Relaxed structures from a DFT study of the aqueous cleavage of the Si-Si bond of SiH(OH)-Si on an edge of a ten-atom cage cut from silicon and capped with H, as on a (100) face (a cluster model of silicon) by OH⁻; 3 further explicit waters

They can include metastable forms and fragments. Learned potentials proposed many of the starting structures.

The reactants' complex (23 H, 5 O and 10 Si atoms, charge -1, singlet), relaxed in B3LYP-D4 in a continuum of water:
38
pbc="F F F"
O -1.632 1.463 1.262
Si -1.253 1.049 -0.254
Si -1.711 -1.22 -0.724
Si -1.305 -1.689 -2.988
Si 0.943 -1.267 -3.508
Si 2.297 -2.659 -2.191
Si 1.914 -2.213 0.081
Si -0.345 -2.627 0.564
Si 2.432 0.037 0.505
Si 1.025 1.426 -0.758
Si 1.445 0.974 -3.024
O -4.002 0.704 2.196
O -0.944 3.912 1.966
O -0.466 0.389 3.381
O 0.953 2.788 3.705
H -0.894 0.737 2.541
H -2.025 1.839 -1.272
H -3.14 -1.542 -0.423
H -1.623 -3.114 -3.292
H -2.181 -0.846 -3.85
H 1.193 -1.545 -4.954
H 3.733 -2.427 -2.518
H 1.993 -4.087 -2.488
H 2.781 -3.101 0.911
H -0.589 -2.394 2.017
H -0.653 -4.06 0.29
H 2.289 0.316 1.961
H 3.859 0.279 0.146
H 1.393 2.849 -0.486
H 0.615 1.861 -3.888
H 2.873 1.242 -3.356
H -1.26 2.996 1.693
H -1.698 4.319 2.418
H -3.841 -0.167 2.586
H 0.026 -0.399 3.109
H -3.11 0.988 1.839
H 0.567 1.885 3.67
H 0.34 3.302 3.134

The products' complex (23 H, 5 O and 10 Si atoms, charge -1, singlet), relaxed in B3LYP-D4 in a continuum of water:
38
pbc="F F F"
O 1.022 3.467 1.946
Si 0.044 3.449 0.679
Si -1.119 1.381 0.542
Si -1.586 0.846 -1.694
Si -2.533 -1.295 -1.993
Si -2.886 -2.327 0.084
Si -0.847 -2.482 1.235
Si 0.128 -0.352 1.515
Si 0.651 -3.768 -0.033
Si 1.018 -2.67 -2.075
Si -1.016 -2.575 -3.242
O 2.694 1.624 -1.032
O 0.141 2.686 4.31
O 0.827 3.644 -0.785
O 3.22 2.08 1.615
H 2.388 2.635 1.781
H -0.943 4.573 0.673
H -2.43 1.397 1.262
H -0.322 0.905 -2.481
H -2.505 1.865 -2.277
H -3.829 -1.19 -2.726
H -3.858 -1.531 0.884
H -3.467 -3.686 -0.11
H -1.073 -3.127 2.562
H 1.484 -0.395 0.904
H 0.312 -0.095 2.971
H 0.106 -5.127 -0.309
H 1.932 -3.931 0.712
H 2.069 -3.356 -2.877
H -0.822 -1.96 -4.585
H -1.518 -3.963 -3.444
H 1.483 -1.282 -1.802
H 2.277 0.752 -1.112
H 0.464 2.996 3.41
H 1.481 2.933 -0.994
H 0.089 3.491 4.845
H 3.962 2.694 1.724
H 2.963 1.696 -0.08

An intermediate (23 H, 5 O and 10 Si atoms, charge -1, singlet), relaxed in B3LYP-D4 in a continuum of water:
38
pbc="F F F"
O -1.97 -2.077 0.336
Si -0.469 -1.723 1.082
Si 1.384 -0.842 -0.106
Si 0.996 0.687 -1.847
Si 0.066 2.708 -1.106
Si 1.568 3.692 0.405
Si 1.908 2.241 2.217
Si 2.837 0.255 1.387
Si -0.167 1.727 3.177
Si -1.476 0.555 1.611
Si -1.936 2.203 0.001
O 0.005 -3.432 0.827
O -2.723 -1.099 -2.084
O -0.072 -4.524 -1.695
O -0.902 -2.552 -3.522
H -2.055 -3.019 0.115
H -0.259 -1.809 2.567
H 2.223 -1.923 -0.722
H 0.118 0.098 -2.897
H 2.305 0.97 -2.51
H -0.139 3.623 -2.269
H 1.021 4.993 0.888
H 2.862 3.988 -0.275
H 2.845 2.875 3.194
H 4.125 0.566 0.7
H 3.172 -0.649 2.527
H -0.784 2.991 3.684
H 0.092 0.889 4.387
H -2.789 0.395 2.339
H -2.534 3.466 0.533
H -2.9 1.71 -1.033
H 0.842 -3.656 1.258
H -2.654 -0.133 -2.119
H -2.459 -1.346 -1.163
H -0.347 -3.803 -2.304
H -0.028 -4.108 -0.8
H -0.161 -1.967 -3.74
H -1.544 -1.97 -3.044

An intermediate (23 H, 5 O and 10 Si atoms, charge -1, singlet), relaxed in B3LYP-D4 in a continuum of water:
38
pbc="F F F"
O 1.279 3.254 1.481
Si 0.28 2.824 0.245
Si -1.524 1.496 0.963
Si -2.987 1.115 -0.844
Si -2.927 -1.04 -1.764
Si -3.179 -2.554 0.008
Si -1.224 -2.498 1.299
Si -1.047 -0.383 2.302
Si 0.636 -2.924 -0.066
Si 0.966 -1.103 -1.517
Si -0.91 -1.443 -2.896
O 3.545 0.122 0.554
O 2.693 1.397 2.799
O 1.115 2.145 -1.017
O 3.873 2.446 -0.928
H 2.897 2.439 -1.067
H -0.245 4.116 -0.263
H -2.265 2.427 1.873
H -2.693 2.132 -1.896
H -4.376 1.387 -0.37
H -4.102 -1.156 -2.682
H -4.377 -2.211 0.83
H -3.393 -3.933 -0.52
H -1.346 -3.487 2.416
H 0.308 -0.23 2.904
H -2.012 -0.329 3.441
H 0.419 -4.278 -0.673
H 1.795 -3.108 0.866
H 2.006 -1.726 -2.434
H -0.909 -0.504 -4.064
H -1.055 -2.804 -3.511
H 2.731 -0.188 0.106
H 3.014 0.859 2.028
H 2.1 0.805 3.286
H 1.093 1.141 -1.104
H 1.766 2.553 1.998
H 4.254 2.327 -1.811
H 3.8 0.915 0.024
